Relaxed point defects in Ti2In2N (R-3m)

Each is one defect in a periodic cell, named by the atoms that it adds and removes. Nearby atoms may have rearranged, and its site needn't be the most stable one. Unless it was free, the lattice is the bulk crystal's, which may come from another functional.

One interstitial C atom (CIn26N13Ti26), relaxed in r2SCAN with the lattice free:
66
Lattice="10.9417 2.7074 0 -7.8155 8.1221 0 25.0096 -7.2197 9.7576" pbc="T T T"
N 0.01 0.012 0.009
N -1.563 2.712 0.01
N 1.565 2.726 0.018
N 7.818 2.717 0.021
N -3.118 5.414 0.01
N 0 5.409 0.01
N 3.12 5.409 0.021
N 6.272 5.405 0.018
N -4.677 8.117 0.021
N -1.576 8.112 0.018
N 1.551 8.122 0.009
N 4.7 8.109 0.009
N 4.692 2.707 0.245
Ti 1.576 0.922 1.082
Ti 4.694 0.867 1.123
Ti 7.796 0.901 1.082
Ti -0.007 3.62 1.131
Ti 3.098 3.625 1.123
Ti 6.285 3.628 1.123
Ti 9.392 3.625 1.109
Ti -1.565 6.303 1.131
Ti 1.547 6.318 1.109
Ti 4.704 6.298 1.082
Ti 7.832 6.32 1.131
Ti 3.129 9.024 1.063
Ti 6.264 9.007 1.109
In 10.947 -0.887 3.4
In 9.394 1.795 3.4
In 12.493 1.798 3.4
In 7.814 -0.896 3.472
In 14.067 -0.91 3.472
In 6.259 1.808 3.476
In 15.625 1.78 3.481
In 4.687 4.513 3.476
In 7.843 4.516 3.481
In 10.952 4.512 3.472
In 14.072 4.506 3.476
In 9.381 7.219 3.489
In 12.491 7.239 3.481
In 21.883 1.667 6.196
In 12.628 1.87 6.196
In 20.206 4.583 6.196
In 15.611 -3.574 6.322
In 18.75 -3.578 6.321
In 14.104 -0.91 6.321
In 17.197 -0.903 6.338
In 20.303 -0.941 6.322
In 23.473 -0.926 6.318
In 15.677 1.806 6.322
In 18.737 1.779 6.321
In 14.079 4.544 6.318
In 17.165 4.503 6.318
C 21.886 3.609 7.434
Ti 29.703 -2.783 8.646
Ti 20.388 2.745 8.646
Ti 23.384 2.744 8.646
Ti 21.894 -5.412 8.666
Ti 25.021 -5.412 8.682
Ti 20.322 -2.717 8.682
Ti 23.449 -2.708 8.67
Ti 26.569 -2.703 8.666
Ti 18.768 0.001 8.69
Ti 21.886 -0.009 8.666
Ti 25.005 0.005 8.682
Ti 28.136 -0.009 8.69
Ti 26.57 2.713 8.69
